Relaxed structures from a DFT study of these cases:
- bis(cyclopentadienyl)dimethylhafnium adsorbed on bare Ru(0001)
- the reaction HfCp2Me2 → Hf(C5H5)Me2* + C5H5* (HfCp2Me2 = bis(cyclopentadienyl)dimethylhafnium) on bare Ru(0001)
- the reaction HfCp2Me2 → C12H15Hf* + H* (by C-H scission; HfCp2Me2 = bis(cyclopentadienyl)dimethylhafnium) on bare Ru(0001)
- the reaction HfCp2Me2 → Hf(C5H5)2Me* + Me* (HfCp2Me2 = bis(cyclopentadienyl)dimethylhafnium) on bare Ru(0001)

They can include metastable forms and reference structures, such as a clean host or a free molecule. Learned potentials proposed many of the starting structures, and made any amorphous part.

A slab (C12H16HfRu64), relaxed in r2SCAN+rVV10 with the first 32 atoms held:
93
Lattice="10.788 0 0 -5.394 9.3427 0 0 0 27.5" pbc="T T F"
Ru 0 1.557 6
Ru 2.697 1.557 6
Ru 5.394 1.557 6
Ru 8.091 1.557 6
Ru -1.348 3.893 6
Ru 1.348 3.893 6
Ru 4.045 3.893 6
Ru 6.743 3.893 6
Ru -2.697 6.228 6
Ru 0 6.228 6
Ru 2.697 6.228 6
Ru 5.394 6.228 6
Ru -4.045 8.564 6
Ru -1.348 8.564 6
Ru 1.348 8.564 6
Ru 4.045 8.564 6
Ru 1.348 0.779 8.126
Ru 4.045 0.779 8.126
Ru 6.743 0.779 8.126
Ru 9.44 0.779 8.126
Ru 0 3.114 8.126
Ru 2.697 3.114 8.126
Ru 5.394 3.114 8.126
Ru 8.091 3.114 8.126
Ru -1.348 5.45 8.126
Ru 1.348 5.45 8.126
Ru 4.045 5.45 8.126
Ru 6.743 5.45 8.126
Ru -2.697 7.786 8.126
Ru 0 7.786 8.126
Ru 2.697 7.786 8.126
Ru 5.394 7.786 8.126
Ru 2.702 1.573 10.21
Ru 5.392 1.55 10.246
Ru -1.354 3.876 10.248
Ru 4.046 3.9 10.237
Ru 5.388 6.229 10.238
Ru -4.054 8.55 10.205
Ru -1.356 8.564 10.248
Ru -0.003 1.555 10.26
Ru 8.105 1.566 10.257
Ru 1.355 3.882 10.259
Ru 6.742 3.894 10.253
Ru -2.694 6.231 10.258
Ru 0.004 6.231 10.253
Ru 2.69 6.235 10.277
Ru 1.348 8.562 10.255
Ru 4.051 8.571 10.263
Ru 1.4 0.749 12.292
Ru 4.009 0.754 12.283
Ru 6.695 0.759 12.277
Ru 2.693 3.1 12.291
Ru 8.062 3.137 12.342
Ru -1.356 5.486 12.275
Ru 1.377 5.467 12.291
Ru 4.024 5.472 12.286
Ru -2.707 7.828 12.29
Ru -0.008 7.801 12.301
Ru 2.69 7.775 12.291
Ru 5.406 7.8 12.287
Ru 9.405 0.749 12.419
Ru 5.37 3.096 12.367
Ru 0.022 3.203 12.418
Ru 6.739 5.475 12.39
C 6.219 2.803 14.45
C 7.535 3.456 14.427
H 7.983 0.375 14.497
Hf 0.368 1.515 14.512
C 5.192 3.8 14.471
C -0.039 3.981 14.478
H -0.862 4.708 14.492
C 7.262 4.907 14.48
C 5.847 5.116 14.476
C 9.064 0.448 14.651
H 6.072 1.793 14.817
H 0.864 4.529 14.775
H 4.196 3.645 14.863
H -2.83 5.619 14.905
H 5.365 6.006 14.863
H 8.329 3.05 15.044
H 3.518 1.181 15.063
H 3.968 8.832 15.088
H -0.311 3.396 15.402
H -3.318 8.309 15.432
H 9.12 1.203 15.475
C 2.615 1.113 15.654
C -3.54 9.278 15.856
C 1.986 2.166 16.35
H 2.318 3.194 16.389
C 0.763 0.262 16.692
C 0.829 1.644 16.989
H 5.394 8.921 17.036
H 0.149 2.194 17.623
